Relaxed surfaces of Hf2Zr2C3 (C2/c)

Miller indices refer to the conventional cell with roughly a = 6.6 Å, b = 13.2 Å, c = 5.7 Å, beta = 125.3°. A slab's termination, or an adsorbate's site, needn't be the most stable one. Unless it was free, the lattice is the bulk crystal's, which may come from another functional.

A (24-1) slab with C2Hf8Zr8 beyond the crystal's formula (C26Hf24Zr24), relaxed in r2SCAN:
74
Lattice="9.3372 0 0 4.6817 9.3657 0 0 0 26.8711" pbc="T T F"
C 10.494 2.376 7.641
Zr 1.247 0.081 7.732
Hf 3.448 2.406 7.77
Hf 8.229 2.368 7.775
Hf 10.46 4.631 7.765
Hf 5.949 4.741 7.818
Zr 3.579 6.983 7.76
Zr 8.114 6.957 7.783
Zr 10.425 9.298 7.768
Zr 3.453 4.676 9.823
C 1.172 0.025 9.948
C 5.812 0.026 9.933
C 3.493 2.338 9.945
Hf 5.823 2.288 9.932
Hf 1.175 2.352 9.948
Zr 8.219 4.639 9.948
Zr 5.786 7.095 9.947
C 12.849 7.063 9.942
Hf 8.174 0.028 10.001
Hf 3.478 0.085 9.995
C 8.168 2.343 9.953
C 10.494 4.672 9.957
Zr 10.578 7.044 9.953
Hf 5.833 0.006 12.178
Zr 8.079 2.339 12.196
C 5.835 2.355 12.241
Hf 5.835 9.308 12.247
C 3.491 0.023 12.274
C 8.157 0.001 12.263
Zr 3.588 2.304 12.252
C 8.163 4.728 12.276
Zr 10.418 4.797 12.278
C 10.492 7.046 12.262
C 5.844 7.052 12.263
Hf 12.828 7.124 12.251
Zr 5.912 4.716 12.355
Hf 8.184 7.064 12.365
Zr 3.412 0.02 14.516
Hf 5.821 7.037 14.506
C 1.161 0.008 14.595
C 3.489 2.38 14.631
Zr 5.736 2.432 14.619
C 5.833 4.712 14.598
C 10.505 4.734 14.608
Hf 8.17 4.794 14.624
C 8.162 7.049 14.608
Hf 10.515 6.978 14.62
C 12.851 7.055 14.609
Zr 12.925 9.305 14.594
Zr 1.245 2.396 14.675
Hf 3.491 4.73 14.693
Zr 1.105 0.096 16.923
C 8.167 0.064 16.914
Hf 3.501 2.447 16.939
C 5.831 2.397 16.926
Hf 8.149 2.384 16.923
C 10.493 2.392 16.918
C 3.512 4.71 16.938
Hf 5.846 4.65 16.876
C 8.152 4.711 16.923
Hf 10.487 4.708 16.87
Zr 8.219 7.007 16.924
C 10.494 7.039 16.929
Zr 12.765 7.057 16.918
Zr 5.871 0.06 17.048
Hf 8.201 0.105 19.106
Hf 5.876 2.33 19.101
Hf 10.432 2.368 19.096
Zr 8.077 4.654 19.139
Zr 3.581 4.803 19.103
Zr 5.892 7.144 19.088
Zr 10.427 7.119 19.111
Hf 8.056 9.36 19.053
C 8.167 2.36 19.23
